Relaxed structures from a DFT study of interstitial H in amorphous In-Ga-Zn oxide (In:Ga:Zn = 1:3:6)

They can include metastable forms and reference structures, such as a clean host or a free molecule. Learned potentials proposed many of the starting structures, and made any amorphous part.

A periodic cell (Ga21HIn7O84Zn42, charge +1), relaxed in HSE06:
155
Lattice="12.3624 0 0 0 12.3624 0 0 0 12.3624" pbc="T T T"
Zn 10.614 8.274 0.079
Zn 11.215 3.032 0.224
Ga 6.626 3.935 0.434
In 2.687 8.163 0.449
Ga 5.421 9.431 0.602
O 4.951 11.294 0.564
Zn 10.605 12.154 0.814
O 7.289 2.27 0.873
O 8.907 8.253 0.937
Ga 1.165 0.921 0.966
Zn 5.708 1.039 0.994
O 7.426 5.489 0.973
Zn 3.444 5.334 1.143
O 2.412 3.69 1.163
Zn 8.461 10.168 1.246
O 0.047 11.825 1.224
Zn 9.868 5.481 1.334
O 9.82 3.559 1.39
O 12.007 5.512 1.473
O 11.994 8.653 1.534
O 2.178 10.101 1.457
O 2.887 0.81 1.56
O 5.12 4.283 1.58
O 4.316 8.496 1.718
Ga 3.444 11.432 1.7
O 0.108 2.222 1.778
O 6.667 9.834 1.95
Ga 8.786 2.231 2.017
O 2.215 6.649 2.023
Ga 0.446 10.24 2.021
O 9.303 0.448 2.06
Ga 0.343 7.06 2.107
Zn 0.82 4.159 2.198
Zn 3.745 2.616 2.268
H 6.662 8.956 2.383
Ga 6.152 5.579 2.557
Zn 8.609 7.835 2.802
O 5.399 1.417 2.899
O 6.719 7.269 3.059
O 9.568 6.205 3.229
O 8.906 9.768 3.295
O 4.137 11.171 3.354
Zn 4.172 9.248 3.547
O 7.109 4.377 3.582
Ga 12.357 2.057 3.665
O 12.348 10.334 3.827
O 8.483 2.109 3.872
O 0.335 7.128 3.931
O 4.763 5.845 4.033
Zn 2.487 6.667 3.959
In 9.137 0.085 4.056
Zn 6.573 2.582 4.057
O 0.299 3.822 4.056
Ga 5.164 0.046 4.209
O 1.285 0.829 4.166
O 3.506 3.061 4.166
Zn 10.518 9.578 4.341
Ga 8.359 5.367 4.444
Zn 7.393 10.028 4.516
O 10.968 1.343 4.594
Zn 11.042 6.319 4.639
O 6.986 11.99 4.611
O 2.769 8.452 4.718
Zn 0.838 8.861 4.73
O 5.702 9.145 4.776
Ga 5.866 7.241 4.853
Ga 2.695 1.612 5.082
Ga 3.975 4.545 5.136
Zn 12.166 12.016 5.084
O 10.203 11.25 5.324
Zn 9.701 2.692 5.377
O 9.674 4.611 5.431
O 2.481 5.533 5.498
O 10.357 8.056 5.498
O 4.117 0.605 5.635
O 7.428 6.502 5.565
O 6.606 2.268 5.96
In 0.867 4.373 6.027
O 1.77 2.526 6.389
O 11.845 5.832 6.448
O 4.824 7.468 6.441
Zn 7.126 0.476 6.47
Zn 8.564 7.73 6.516
O 7.784 9.486 6.452
Ga 2.918 8.293 6.605
O 0.855 8.833 6.681
O 4.504 4.245 6.941
O 0.371 11.92 6.944
In 5.648 9.522 6.997
Zn 9.363 10.547 6.981
Zn 10.115 5.158 7.229
O 9.7 2.455 7.29
O 3.544 9.897 7.255
Ga 6.037 3.233 7.368
In 11.409 7.774 7.36
O 5.939 11.597 7.474
O 8.673 12.285 7.542
Zn 1.106 1.166 7.697
Zn 4.378 6.142 7.729
Ga 0.47 10.325 7.776
Zn 4.393 0.366 7.88
O 9.555 6.918 7.947
Zn 10.399 0.802 8.032
O 10.982 9.83 8.041
O 7.41 4.225 8.136
O 2.761 7.209 8.118
O 1.171 4.369 8.243
Zn 2.828 3.288 8.286
O 2.825 1.377 8.544
Zn 1.266 6.22 8.629
O 5.558 2.028 8.659
Ga 8.879 3.232 8.716
O 12.024 1.778 8.848
Zn 7.346 11.47 8.815
O 5.55 8.938 9.046
O 10.212 4.478 9.113
Zn 12.013 3.672 9.331
O 12.047 7.05 9.263
In 3.43 9.831 9.347
O 1.319 9.974 9.347
O 8.477 9.991 9.384
Zn 7.029 5.449 9.535
O 5.143 5.951 9.469
O 10.518 12.076 9.742
Ga 10.231 10.243 9.796
O 3.976 11.765 9.765
Zn 9.96 6.384 9.907
Zn 7.292 8.629 9.914
O 8.24 2.307 10.158
Ga 6.33 2.013 10.323
O 3.161 3.616 10.291
O 8.015 6.821 10.327
Zn 0.457 8.546 10.368
O 6.976 0.09 10.471
Zn 12.065 0.848 10.533
Zn 3.174 1.114 10.46
Zn 4.901 7.608 10.616
Ga 4.444 4.789 10.743
In 8.962 0.499 11.019
O 6.131 3.934 11.011
O 11.171 9.328 10.989
Zn 5.273 11.804 11.102
O 0.028 3.966 11.299
O 3.737 9.063 11.271
O 1.419 1.268 11.5
O 4.972 1.469 11.574
Zn 1.825 3.315 11.66
O 6.367 8.448 11.75
Zn 12.275 5.86 11.795
O 1.12 7.365 11.758
O 10.714 1.321 11.881
O 4.03 6.154 11.89
O 10.378 6.348 11.873
O 9.23 11.174 12.219
Zn 7.747 7.09 12.262

A periodic cell (Ga21HIn7O84Zn42, charge +1), relaxed in r2SCAN:
155
Lattice="12.3624 0 0 0 12.3624 0 0 0 12.3624" pbc="T T T"
Zn 10.331 8.424 0.038
O 4.116 10.685 0.127
Zn 11.261 3.107 0.195
O 0.939 7.47 0.178
Ga 6.677 3.864 0.4
In 2.814 8.37 0.484
Ga 5.573 9.616 0.744
Zn 10.701 12.212 0.707
O 7.44 2.236 0.806
O 8.547 8.484 0.779
Ga 1.201 0.962 0.936
O 7.47 5.453 0.929
Zn 3.553 5.174 1.043
O 6.602 11.135 1.043
Zn 6.154 0.749 1.101
Zn 8.425 10.479 1.12
O 2.401 3.648 1.152
O 0.119 11.822 1.151
Zn 9.768 5.494 1.319
O 9.907 3.578 1.433
O 11.963 5.525 1.492
O 2.885 0.75 1.589
O 5.202 4.17 1.577
O 11.432 8.857 1.724
Ga 3.303 11.333 1.676
O 0.112 2.228 1.752
Ga 0.047 7.268 1.841
O 4.483 8.582 1.823
O 2.037 9.922 1.792
O 9.309 0.37 1.942
Ga 8.884 2.214 1.992
Ga 0.253 10.256 2.068
Zn 3.858 2.491 2.182
Zn 0.799 4.189 2.177
O 2.928 6.635 2.191
H 3.766 7.151 2.311
Ga 6.2 5.461 2.597
Zn 8.425 7.948 2.641
O 5.516 1.412 2.879
O 6.686 7.185 3.051
O 9.565 6.387 3.152
O 8.735 9.887 3.191
O 4.29 11.151 3.2
O 7.32 4.317 3.512
Ga 0.015 2.031 3.635
O 0.376 7.227 3.679
Zn 4.128 9.294 3.677
O 8.523 2.033 3.828
O 12.229 10.386 3.884
O 0.296 3.805 4.043
Zn 2.247 6.629 4.025
In 9.088 12.353 3.969
Zn 6.646 2.586 4.061
O 3.495 2.97 4.079
O 4.951 5.663 4.134
Ga 5.202 0.054 4.167
O 1.261 0.761 4.157
Zn 10.381 9.537 4.267
Ga 8.452 5.448 4.388
O 10.953 1.299 4.512
Zn 11.101 6.407 4.579
Zn 7.383 9.999 4.597
O 6.988 11.96 4.635
O 2.706 8.441 4.741
Zn 0.78 8.929 4.724
O 5.709 9.121 4.787
Ga 5.911 7.195 4.866
Ga 2.697 1.542 5.029
Ga 3.967 4.431 5.08
Zn 12.045 12.022 5.075
Zn 9.725 2.695 5.298
O 9.791 4.647 5.349
O 10.079 11.185 5.326
O 2.486 5.444 5.457
O 10.417 8.067 5.51
O 4.117 0.531 5.588
O 7.521 6.517 5.568
O 6.628 2.227 5.957
In 0.849 4.313 6.033
O 1.794 2.473 6.354
O 11.929 5.909 6.421
O 4.872 7.455 6.446
Zn 7.18 0.44 6.484
O 7.781 9.446 6.514
Zn 8.642 7.727 6.557
Ga 2.856 8.354 6.618
O 0.816 8.959 6.698
O 4.452 4.126 6.924
In 5.637 9.469 7.05
O 0.022 12.065 7.002
Zn 9.346 10.536 7.057
O 9.777 2.447 7.211
Zn 10.181 5.164 7.18
O 3.536 9.937 7.242
Ga 6.038 3.185 7.371
In 11.486 7.784 7.476
O 5.973 11.557 7.489
Zn 4.322 6.054 7.601
O 8.687 12.292 7.619
Zn 1.104 1.169 7.694
Ga 0.291 10.443 7.807
Zn 4.442 0.331 7.893
Zn 10.53 0.748 7.911
O 9.639 6.904 8.006
O 2.732 7.138 7.981
O 7.424 4.22 8.071
O 10.896 9.785 8.115
Zn 2.882 3.208 8.204
O 1.209 4.309 8.227
O 2.836 1.287 8.5
Ga 8.911 3.212 8.628
Zn 1.31 6.145 8.628
O 5.556 1.999 8.69
O 12.054 1.835 8.851
Zn 7.342 11.455 8.871
O 10.212 4.499 9.083
O 5.393 8.935 9.138
Zn 12.014 3.696 9.338
In 3.34 9.992 9.345
O 1.227 10.261 9.338
Zn 6.99 5.461 9.438
O 5.078 5.856 9.357
O 12.264 7.062 9.465
O 8.445 9.956 9.498
O 10.627 12.066 9.682
O 4.114 11.817 9.815
Zn 9.8 6.37 9.961
Zn 7.133 8.708 10.038
Ga 10.206 10.267 9.988
O 8.256 2.313 10.079
O 3.207 3.438 10.271
O 7.867 6.849 10.33
Ga 6.346 1.939 10.365
Zn 0.694 8.641 10.442
O 7.006 0.067 10.527
Zn 12.137 0.826 10.486
Zn 3.253 1.153 10.46
Zn 4.61 7.546 10.467
Ga 4.469 4.678 10.66
O 2.839 8.518 10.774
In 9.045 0.554 10.906
O 6.158 3.877 10.981
O 11.28 9.227 10.988
O 0.055 4.084 11.278
Zn 5.301 11.777 11.322
O 1.454 1.297 11.474
Zn 1.82 3.34 11.63
O 5.077 1.392 11.74
Zn 12.195 5.974 11.738
O 10.772 1.403 11.821
O 4 6.047 11.788
O 6.029 8.426 11.767
O 10.288 6.437 11.899
O 9.486 11.135 11.989
Zn 7.459 7.096 12.259

A periodic cell (Ga21HIn7O84Zn42, charge +1), relaxed in HSE06:
155
Lattice="12.3624 0 0 0 12.3624 0 0 0 12.3624" pbc="T T T"
Zn 10.347 8.422 0.038
O 4.105 10.688 0.12
Zn 11.255 3.086 0.197
O 0.951 7.463 0.198
Ga 6.675 3.871 0.407
In 2.789 8.413 0.475
Ga 5.552 9.611 0.727
Zn 10.68 12.229 0.728
O 7.441 2.257 0.833
O 8.557 8.469 0.774
Ga 1.195 0.954 0.942
O 7.475 5.451 0.929
Zn 3.551 5.191 1.048
O 6.586 11.124 1.02
Zn 6.168 0.757 1.106
Zn 8.403 10.454 1.114
O 2.405 3.656 1.159
O 0.103 11.829 1.16
Zn 9.762 5.493 1.321
O 9.914 3.579 1.437
O 11.972 5.534 1.514
O 2.877 0.747 1.591
O 5.204 4.189 1.579
O 11.45 8.857 1.723
Ga 3.308 11.338 1.671
O 0.119 2.225 1.758
O 4.451 8.595 1.805
O 2.028 9.945 1.78
Ga 0.064 7.274 1.857
O 9.307 0.4 1.971
Ga 8.88 2.237 2.014
Ga 0.248 10.266 2.068
Zn 3.851 2.497 2.19
Zn 0.799 4.182 2.185
O 2.939 6.64 2.202
H 3.757 7.191 2.278
Ga 6.199 5.455 2.611
Zn 8.405 7.935 2.636
O 5.517 1.416 2.881
O 6.66 7.181 3.043
O 9.563 6.387 3.153
O 8.718 9.861 3.19
O 4.3 11.155 3.186
O 7.329 4.317 3.511
Ga 0.019 2.03 3.639
O 0.39 7.232 3.687
Zn 4.142 9.304 3.678
O 8.53 2.049 3.85
O 12.23 10.385 3.881
In 9.082 0.018 3.977
Zn 2.273 6.647 4.033
Zn 6.65 2.588 4.075
O 3.505 2.965 4.093
O 0.303 3.796 4.051
Ga 5.2 0.059 4.158
O 1.262 0.767 4.16
O 4.972 5.645 4.163
Zn 10.373 9.545 4.248
Ga 8.463 5.442 4.384
O 10.958 1.307 4.514
Zn 11.107 6.413 4.581
Zn 7.378 10.011 4.604
O 6.989 11.97 4.626
Zn 0.789 8.935 4.722
O 2.717 8.453 4.754
O 5.712 9.115 4.789
Ga 5.92 7.19 4.87
Ga 2.696 1.543 5.032
Ga 3.971 4.423 5.093
Zn 12.043 12.026 5.068
Zn 9.744 2.705 5.316
O 10.067 11.194 5.297
O 9.799 4.655 5.353
O 2.489 5.432 5.443
O 7.537 6.522 5.547
O 10.43 8.078 5.504
O 4.108 0.519 5.57
O 6.605 2.222 5.968
In 0.859 4.318 6.025
O 1.787 2.478 6.346
O 11.942 5.906 6.421
Zn 7.16 0.431 6.485
O 4.906 7.458 6.454
Zn 8.648 7.728 6.545
O 7.778 9.443 6.518
Ga 2.844 8.369 6.626
O 0.819 8.966 6.694
O 4.453 4.124 6.934
Zn 9.346 10.542 7.029
O 0.026 12.059 6.994
In 5.637 9.457 7.055
O 9.771 2.449 7.228
Zn 10.192 5.174 7.184
O 3.544 9.93 7.258
Ga 6.034 3.18 7.384
In 11.482 7.794 7.454
O 5.968 11.54 7.489
Zn 4.337 6.064 7.6
O 8.684 12.286 7.603
Zn 1.092 1.177 7.684
Ga 0.296 10.444 7.797
Zn 4.443 0.321 7.901
Zn 10.521 0.75 7.922
O 9.648 6.913 7.995
O 2.733 7.127 7.952
O 7.42 4.205 8.086
O 10.899 9.793 8.097
Zn 2.876 3.203 8.203
O 1.202 4.304 8.219
O 2.83 1.282 8.485
Ga 8.909 3.211 8.643
Zn 1.301 6.144 8.59
O 5.561 1.994 8.7
O 12.053 1.826 8.86
Zn 7.353 11.447 8.86
O 10.21 4.497 9.082
O 5.389 8.931 9.14
Zn 12.014 3.691 9.343
In 3.346 9.99 9.35
O 1.237 10.267 9.321
O 5.073 5.842 9.36
O 12.271 7.103 9.396
Zn 6.977 5.445 9.455
O 8.442 9.949 9.508
O 10.608 12.059 9.685
O 4.102 11.813 9.818
Zn 9.807 6.372 9.955
Zn 7.13 8.69 10.032
Ga 10.205 10.255 9.955
O 8.265 2.299 10.088
O 3.208 3.418 10.274
O 7.873 6.837 10.325
Zn 3.236 1.148 10.442
Ga 6.358 1.93 10.369
Zn 0.677 8.651 10.402
O 7.016 0.061 10.514
Zn 12.127 0.82 10.493
Zn 4.601 7.533 10.479
Ga 4.467 4.658 10.655
O 2.839 8.53 10.776
In 9.042 0.532 10.91
O 6.157 3.871 10.99
O 11.27 9.236 10.975
O 0.06 4.074 11.287
Zn 5.302 11.782 11.313
O 1.451 1.289 11.484
Zn 1.825 3.328 11.642
O 5.107 1.383 11.748
O 10.761 1.394 11.816
Zn 12.201 5.946 11.803
O 3.981 6.02 11.769
O 6.024 8.414 11.769
O 10.305 6.437 11.896
O 9.475 11.148 12.018
Zn 7.466 7.091 12.253

A periodic cell (Ga21HIn7O84Zn42, charge -1), relaxed in r2SCAN:
155
Lattice="12.3624 0 0 0 12.3624 0 0 0 12.3624" pbc="T T T"
Zn 10.468 8.33 0.109
O 4.209 10.793 0.095
Zn 11.317 3.105 0.238
Ga 6.693 3.801 0.421
In 2.86 8.146 0.532
O 7.523 2.154 0.716
Ga 5.59 9.645 0.698
Zn 10.74 12.184 0.697
O 8.636 8.463 0.791
Ga 1.228 0.936 0.934
O 7.463 5.417 0.914
Zn 6.186 0.713 1.089
Zn 8.467 10.443 1.108
O 6.666 11.116 1.092
O 2.455 3.729 1.164
Zn 3.655 5.301 1.215
O 0.149 11.792 1.157
Zn 9.841 5.484 1.358
O 9.936 3.558 1.456
O 5.203 3.881 1.512
O 11.989 5.512 1.472
O 2.907 0.73 1.593
O 0.16 2.223 1.742
H 4.939 6.389 1.676
O 11.611 8.737 1.732
O 2.09 9.89 1.716
Ga 3.342 11.299 1.655
O 4.523 8.632 1.787
Ga 0.358 7.166 1.872
O 9.386 0.354 1.965
Ga 8.913 2.179 1.969
O 2.286 6.659 2.042
Zn 3.911 2.478 2.119
Ga 0.322 10.205 2.06
Zn 0.894 4.246 2.202
Ga 6.051 5.571 2.503
Zn 8.524 7.963 2.65
O 5.546 1.339 2.872
O 9.58 6.357 3.156
O 8.785 9.909 3.201
O 4.263 11.122 3.227
O 6.936 7.084 3.288
O 7.144 4.374 3.48
Ga 0.006 2.05 3.617
Zn 4.147 9.219 3.616
O 8.485 2.039 3.791
O 0.331 7.189 3.795
O 12.268 10.381 3.878
Zn 6.597 2.62 4.005
O 0.291 3.817 4.027
Zn 2.361 6.661 3.962
In 9.088 12.358 3.981
O 3.543 2.982 4.073
Ga 5.202 0.02 4.164
O 1.255 0.786 4.163
O 4.859 5.758 4.186
Ga 8.283 5.54 4.333
Zn 10.428 9.549 4.286
O 10.943 1.33 4.509
Zn 11.049 6.398 4.556
Zn 7.382 9.965 4.57
O 6.996 11.93 4.643
Zn 0.767 8.869 4.73
O 2.722 8.457 4.753
O 5.704 9.1 4.793
Ga 2.707 1.573 5.01
Ga 5.904 7.179 4.956
Ga 3.946 4.456 5.097
Zn 12.066 12.03 5.071
Zn 9.681 2.747 5.251
O 9.637 4.679 5.313
O 10.118 11.207 5.332
O 2.458 5.472 5.442
O 10.352 8.078 5.524
O 4.111 0.537 5.58
O 7.436 6.428 5.757
O 6.617 2.244 5.924
In 0.824 4.356 6.014
O 1.788 2.511 6.328
O 11.843 5.88 6.422
Zn 7.175 0.463 6.464
O 4.838 7.496 6.51
O 7.774 9.466 6.505
Zn 8.588 7.724 6.572
Ga 2.867 8.354 6.628
O 0.804 8.951 6.705
O 4.446 4.154 6.943
Zn 9.355 10.533 7.046
O 0.058 12.047 7.008
Zn 10.072 5.193 7.13
In 5.628 9.504 7.057
O 9.761 2.437 7.17
Ga 6.042 3.202 7.347
O 3.518 9.948 7.275
In 11.45 7.789 7.456
O 5.968 11.587 7.476
O 8.683 12.294 7.59
Zn 1.1 1.194 7.66
Zn 4.323 6.076 7.661
Ga 0.3 10.423 7.835
Zn 4.42 0.346 7.867
Zn 10.518 0.751 7.903
O 9.605 6.922 8.014
O 2.713 7.14 8
O 7.421 4.216 8.08
O 10.889 9.805 8.122
Zn 2.877 3.248 8.198
O 1.208 4.338 8.219
O 2.826 1.329 8.473
Ga 8.921 3.213 8.596
Zn 1.273 6.175 8.642
O 5.564 2.008 8.662
O 12.047 1.847 8.827
Zn 7.348 11.466 8.851
O 10.213 4.501 9.043
O 5.434 8.97 9.138
Zn 12.013 3.716 9.317
O 5.087 5.862 9.408
O 12.198 7.089 9.411
In 3.34 9.985 9.385
O 1.217 10.194 9.377
Zn 6.993 5.409 9.506
O 8.437 9.973 9.485
O 10.606 12.1 9.686
O 4.081 11.85 9.77
Zn 9.836 6.381 9.947
Zn 7.166 8.681 10.027
Ga 10.179 10.297 10.015
O 8.265 2.334 10.059
Ga 6.35 1.973 10.338
O 3.214 3.428 10.273
O 7.89 6.833 10.327
Zn 3.252 1.202 10.44
O 7.016 0.09 10.497
Zn 12.135 0.872 10.482
Zn 4.66 7.553 10.502
Zn 0.656 8.604 10.535
Ga 4.452 4.683 10.718
O 2.98 8.552 10.843
In 9.036 0.603 10.944
O 6.174 3.898 10.973
O 11.223 9.234 10.999
Zn 5.303 11.831 11.25
O 0.068 4.053 11.26
O 1.461 1.313 11.476
O 5.091 1.421 11.701
Zn 1.859 3.39 11.685
O 10.788 1.41 11.843
Zn 12.199 5.928 11.76
O 3.851 6.034 11.78
O 6.104 8.415 11.772
O 10.283 6.385 11.889
O 9.479 11.168 11.976
Zn 7.537 7.066 12.269
O 0.876 7.507 12.292

A periodic cell (Ga21HIn7O84Zn42, charge -1), relaxed in HSE06:
155
Lattice="12.3624 0 0 0 12.3624 0 0 0 12.3624" pbc="T T T"
Zn 10.473 8.335 0.105
O 4.211 10.806 0.093
Zn 11.308 3.089 0.231
Ga 6.675 3.802 0.428
In 2.845 8.169 0.532
O 7.517 2.174 0.744
Ga 5.578 9.649 0.684
Zn 10.724 12.206 0.716
O 8.642 8.453 0.791
Ga 1.224 0.932 0.941
O 7.427 5.42 0.913
Zn 6.194 0.717 1.094
Zn 8.451 10.426 1.104
O 6.657 11.112 1.079
O 2.446 3.735 1.171
Zn 3.648 5.31 1.213
O 0.137 11.799 1.165
Zn 9.872 5.486 1.37
O 9.937 3.563 1.451
O 5.191 3.886 1.517
O 12.001 5.525 1.478
O 2.899 0.726 1.596
O 0.157 2.218 1.747
H 4.918 6.404 1.712
O 11.632 8.743 1.718
O 2.086 9.908 1.704
Ga 3.348 11.303 1.651
O 4.508 8.648 1.771
Ga 0.367 7.177 1.87
O 9.389 0.387 1.993
Ga 8.906 2.203 1.986
O 2.279 6.687 2.035
Zn 3.904 2.487 2.131
Ga 0.325 10.215 2.059
Zn 0.883 4.239 2.206
Ga 6.051 5.57 2.505
Zn 8.514 7.956 2.648
O 5.547 1.342 2.876
O 9.579 6.356 3.159
O 8.776 9.889 3.204
O 4.271 11.127 3.217
O 6.931 7.079 3.29
O 7.147 4.376 3.48
Ga 0.007 2.048 3.621
Zn 4.163 9.228 3.613
O 8.492 2.055 3.809
O 0.331 7.201 3.791
O 12.271 10.377 3.875
In 9.086 0.024 3.99
Zn 6.599 2.623 4.016
O 0.29 3.809 4.034
Zn 2.352 6.675 3.959
O 3.551 2.98 4.09
Ga 5.2 0.024 4.157
O 1.257 0.794 4.164
O 4.874 5.749 4.208
Ga 8.285 5.538 4.33
Zn 10.425 9.561 4.274
O 10.949 1.339 4.517
Zn 11.052 6.409 4.56
Zn 7.379 9.977 4.577
O 7 11.941 4.635
Zn 0.78 8.875 4.733
O 2.734 8.458 4.756
O 5.708 9.094 4.798
Ga 2.707 1.575 5.013
Ga 5.913 7.175 4.958
Ga 3.947 4.457 5.105
Zn 12.072 12.032 5.068
Zn 9.694 2.76 5.266
O 9.641 4.69 5.315
O 10.111 11.22 5.309
O 2.452 5.459 5.416
O 10.364 8.091 5.524
O 4.103 0.528 5.566
O 7.449 6.433 5.748
O 6.597 2.243 5.934
In 0.832 4.356 6.006
O 1.781 2.512 6.322
O 11.856 5.876 6.422
Zn 7.154 0.457 6.464
O 4.855 7.5 6.514
O 7.772 9.464 6.509
Zn 8.597 7.726 6.564
Ga 2.884 8.346 6.623
O 0.806 8.942 6.704
O 4.445 4.155 6.949
Zn 9.358 10.538 7.021
O 0.085 12.028 7
Zn 10.083 5.2 7.133
In 5.631 9.496 7.062
O 9.75 2.443 7.186
O 3.525 9.93 7.287
Ga 6.033 3.198 7.357
In 11.451 7.792 7.442
O 5.962 11.574 7.473
O 8.681 12.291 7.574
Zn 1.092 1.196 7.652
Zn 4.343 6.082 7.667
Ga 0.316 10.41 7.826
Zn 4.416 0.335 7.876
Zn 10.503 0.759 7.916
O 9.618 6.93 8.005
O 2.716 7.12 7.972
O 7.412 4.203 8.095
O 10.896 9.81 8.104
Zn 2.868 3.245 8.201
O 1.196 4.33 8.209
O 2.82 1.328 8.467
Ga 8.913 3.213 8.61
Zn 1.27 6.171 8.612
O 5.568 2.001 8.669
O 12.043 1.836 8.831
Zn 7.356 11.462 8.838
O 10.205 4.498 9.044
O 5.442 8.967 9.131
Zn 12.009 3.709 9.318
O 5.086 5.854 9.417
O 12.204 7.099 9.376
In 3.345 9.969 9.387
O 1.226 10.174 9.368
Zn 6.983 5.393 9.526
O 8.438 9.971 9.486
O 10.591 12.092 9.687
O 4.061 11.837 9.766
Zn 9.838 6.38 9.943
Zn 7.17 8.671 10.02
Ga 10.184 10.285 9.97
O 8.272 2.314 10.065
Ga 6.36 1.963 10.34
O 3.211 3.425 10.278
O 7.896 6.823 10.324
Zn 3.239 1.196 10.43
O 7.023 0.082 10.485
Zn 12.127 0.868 10.487
Zn 4.672 7.544 10.525
Zn 0.632 8.6 10.523
Ga 4.452 4.671 10.718
In 9.034 0.577 10.942
O 3.014 8.56 10.858
O 6.17 3.888 10.978
O 11.203 9.236 10.982
Zn 5.299 11.834 11.231
O 0.068 4.049 11.263
O 1.457 1.308 11.485
O 5.113 1.41 11.701
Zn 1.858 3.383 11.693
O 10.776 1.403 11.832
Zn 12.201 5.922 11.779
O 3.86 6.017 11.779
O 6.113 8.421 11.77
O 10.291 6.387 11.89
O 9.473 11.182 12.005
Zn 7.544 7.064 12.265
O 0.881 7.512 12.276

A periodic cell (Ga21HIn7O84Zn42, charge -1), relaxed in r2SCAN:
155
Lattice="12.3624 0 0 0 12.3624 0 0 0 12.3624" pbc="T T T"
O 4.18 10.653 0.017
Zn 10.521 8.287 0.097
Zn 11.269 3.064 0.262
Ga 6.667 3.962 0.461
In 2.868 8.074 0.465
Ga 5.577 9.584 0.716
Zn 10.679 12.22 0.74
O 7.382 2.291 0.768
O 8.7 8.481 0.775
Zn 6.122 0.731 1.008
Ga 1.172 0.853 0.956
O 7.546 5.511 0.952
Zn 8.44 10.434 1.043
O 6.639 11.103 0.956
O 0.079 11.707 1.132
O 2.459 3.581 1.222
Zn 3.473 5.236 1.225
Zn 9.83 5.469 1.365
O 9.891 3.543 1.474
O 12.021 5.422 1.492
O 2.844 0.595 1.556
O 5.206 4.367 1.591
Ga 3.3 11.205 1.558
O 4.54 8.456 1.733
O 11.634 8.629 1.716
O 2.067 9.789 1.686
O 0.087 2.127 1.774
O 9.268 0.409 1.924
Ga 0.392 7.08 1.872
Ga 8.776 2.239 2.01
O 2.328 6.608 2.036
Ga 0.297 10.13 2.041
Zn 0.84 4.084 2.243
Zn 3.837 2.467 2.409
Ga 6.179 5.628 2.621
Zn 8.549 7.958 2.629
O 5.456 1.293 2.717
O 4.363 11.003 3.035
O 6.803 7.3 3.098
O 9.601 6.366 3.179
O 8.757 9.915 3.17
H 2.449 2.346 3.477
O 7.241 4.434 3.548
Zn 4.147 9.155 3.542
Ga 12.235 1.939 3.662
O 8.312 2.045 3.804
O 0.392 7.119 3.79
O 12.206 10.279 3.848
In 9.025 0.01 3.95
Zn 2.445 6.642 3.959
Ga 5.169 12.332 4.012
Zn 6.432 2.698 4.131
O 0.187 3.715 4.055
O 4.828 5.995 4.081
O 1 0.585 4.24
O 4.532 3.133 4.254
Zn 10.381 9.504 4.261
Ga 8.428 5.497 4.408
O 10.754 1.316 4.534
Zn 11.123 6.367 4.575
Zn 7.387 9.994 4.563
O 6.951 11.947 4.612
O 2.735 8.45 4.738
Zn 0.767 8.827 4.702
Ga 2.601 1.446 4.816
O 5.673 9.201 4.792
Ga 5.938 7.317 4.894
Zn 11.934 11.925 5.116
Ga 4.16 4.597 5.168
Zn 9.488 2.693 5.332
O 2.51 5.333 5.328
O 10.051 11.161 5.301
O 4.021 0.444 5.362
O 9.722 4.636 5.376
O 10.384 8.04 5.512
O 7.483 6.534 5.617
In 0.883 4.257 5.975
O 6.826 2.31 6.062
O 1.888 2.427 6.234
Zn 7.165 0.462 6.438
O 11.956 5.855 6.438
O 4.917 7.532 6.509
O 7.768 9.469 6.5
Zn 8.616 7.737 6.593
Ga 2.84 8.396 6.612
O 0.815 8.975 6.685
O 4.543 4.27 7.048
O 0.015 12.057 7.045
In 5.618 9.552 7.05
Zn 9.348 10.537 7.063
O 9.792 2.475 7.245
Zn 10.21 5.14 7.18
O 3.508 9.961 7.287
Ga 6.099 3.244 7.42
In 11.469 7.793 7.431
O 5.952 11.639 7.48
Zn 1.157 1.198 7.607
O 8.697 12.309 7.572
Zn 4.399 6.179 7.726
Ga 0.287 10.429 7.845
Zn 10.559 0.756 7.886
O 2.697 7.104 7.899
Zn 4.455 0.384 7.992
O 9.639 6.885 7.985
O 10.887 9.786 8.108
Zn 2.971 3.267 8.236
O 1.251 4.261 8.17
O 7.463 4.275 8.164
O 2.849 1.358 8.526
Zn 1.245 6.119 8.505
O 5.549 2.071 8.727
Ga 8.947 3.246 8.668
O 12.11 1.82 8.816
Zn 7.36 11.509 8.839
O 10.283 4.497 9.1
O 5.46 9.034 9.138
Zn 12.075 3.67 9.334
O 12.219 7.05 9.358
In 3.318 9.991 9.39
O 1.202 10.187 9.383
O 5.104 5.956 9.494
O 8.455 10.01 9.455
Zn 7.004 5.45 9.577
O 10.629 12.084 9.665
O 4.088 11.831 9.801
Zn 9.908 6.391 9.938
Zn 7.204 8.709 9.998
Ga 10.193 10.291 10.031
O 8.262 2.371 10.126
O 3.198 3.534 10.317
O 7.962 6.879 10.313
Ga 6.347 2.007 10.397
O 7.021 0.116 10.498
Zn 12.153 0.839 10.468
Zn 3.252 1.159 10.505
Zn 4.724 7.645 10.518
Zn 0.67 8.532 10.496
Ga 4.426 4.78 10.778
O 2.949 8.483 10.764
In 9.059 0.588 10.897
O 6.132 3.953 11.033
O 11.229 9.164 10.951
O 0.079 3.977 11.291
Zn 5.344 11.759 11.26
O 1.453 1.261 11.494
O 5.048 1.394 11.676
Zn 1.859 3.293 11.718
O 10.793 1.387 11.819
Zn 12.211 5.839 11.785
O 6.156 8.422 11.75
O 3.946 6.116 11.934
O 10.312 6.343 11.9
O 9.499 11.157 11.943
Zn 7.61 7.117 12.245
O 0.892 7.415 12.271
